Relaxed crystal structures

Ca2Al3Ge (R-3m), relaxed in r2SCAN+rVV10:
{"group": "R-3m", "cell": {"a": 5.5, "c": 14.076}, "sites": [["Ca", "6c", 0, 0, 0.3758], ["Al", "9d", 0.5, 0, 0.5], ["Ge", "3a", 0, 0, 0]]}

Ca2Al3Ge (Cm), relaxed in r2SCAN+rVV10:
{"group": "Cm", "cell": {"a": 11.141, "b": 4.439, "c": 7.238, "beta": 132.89}, "sites": [["Ca", "2a", 0.545, 0, 0.295], ["Ca", "2a", 0.4266, 0, 0.6822], ["Ge", "2a", 0.1433, 0, 0.0976], ["Al", "2a", 0.1502, 0, 0.7318], ["Al", "2a", 0.8237, 0, 0.2551], ["Al", "2a", 0.8236, 0, 0.8786]]}

Sr3Mg4Ge4 (Immm), relaxed in r2SCAN+rVV10:
{"group": "Immm", "cell": {"a": 4.657, "b": 7.388, "c": 15.336}, "sites": [["Sr", "2a", 0, 0, 0], ["Sr", "4j", 0.5, 0, 0.3832], ["Mg", "8l", 0, 0.2989, 0.3285], ["Ge", "4h", 0, 0.1794, 0.5], ["Ge", "4i", 0, 0, 0.2172]]}

Ba2CuGeSi2 (Fmmm), relaxed in r2SCAN+rVV10:
{"group": "Fmmm", "cell": {"a": 8.393, "b": 9.989, "c": 14.537}, "sites": [["Ba", "8f", 0.25, 0.25, 0.25], ["Ba", "8h", 0, 0.2433, 0], ["Cu", "8i", 0, 0, 0.3379], ["Ge", "8i", 0, 0, 0.1672], ["Si", "16n", 0.2447, 0, 0.4178]]}

Ba2CuGeSi2 (Imm2), relaxed in r2SCAN+rVV10:
{"group": "Imm2", "cell": {"a": 4.131, "b": 10.069, "c": 7.307}, "sites": [["Ba", "4d", 0, 0.2531, 0.325], ["Si", "2a", 0, 0, -0.012], ["Si", "2b", 0.5, 0, 0.1651], ["Cu", "2b", 0.5, 0, 0.4836], ["Ge", "2a", 0, 0, 0.6528]]}

Ba2CuGeSi2 (Pmm2), relaxed in r2SCAN+rVV10:
{"group": "Pmm2", "cell": {"a": 4.15, "b": 5.012, "c": 7.298}, "sites": [["Ba", "1b", 0, 0.5, 0.325], ["Ba", "1d", 0.5, 0.5, 0.8269], ["Si", "1a", 0, 0, 0.9865], ["Si", "1c", 0.5, 0, 0.1634], ["Cu", "1c", 0.5, 0, 0.4845], ["Ge", "1a", 0, 0, 0.6508]]}

Y3Ag4Ge4 (Immm), relaxed in r2SCAN+rVV10:
{"group": "Immm", "cell": {"a": 4.301, "b": 7.067, "c": 14.367}, "sites": [["Y", "2a", 0, 0, 0], ["Y", "4j", 0.5, 0, 0.3736], ["Ag", "8l", 0, 0.3029, 0.3302], ["Ge", "4h", 0, 0.1831, 0.5], ["Ge", "4i", 0, 0, 0.2165]]}

MgRh6GeAs3 (P-6m2), relaxed in r2SCAN+rVV10:
{"group": "P-6m2", "cell": {"a": 7.268, "c": 3.598}, "sites": [["Mg", "1a", 0, 0, 0], ["Rh", "3j", 0.5358, 0.4642, 0], ["Rh", "3k", 0.1934, 0.8066, 0.5], ["Ge", "1c", "1/3", "2/3", 0], ["As", "3k", 0.8128, 0.1872, 0.5]]}
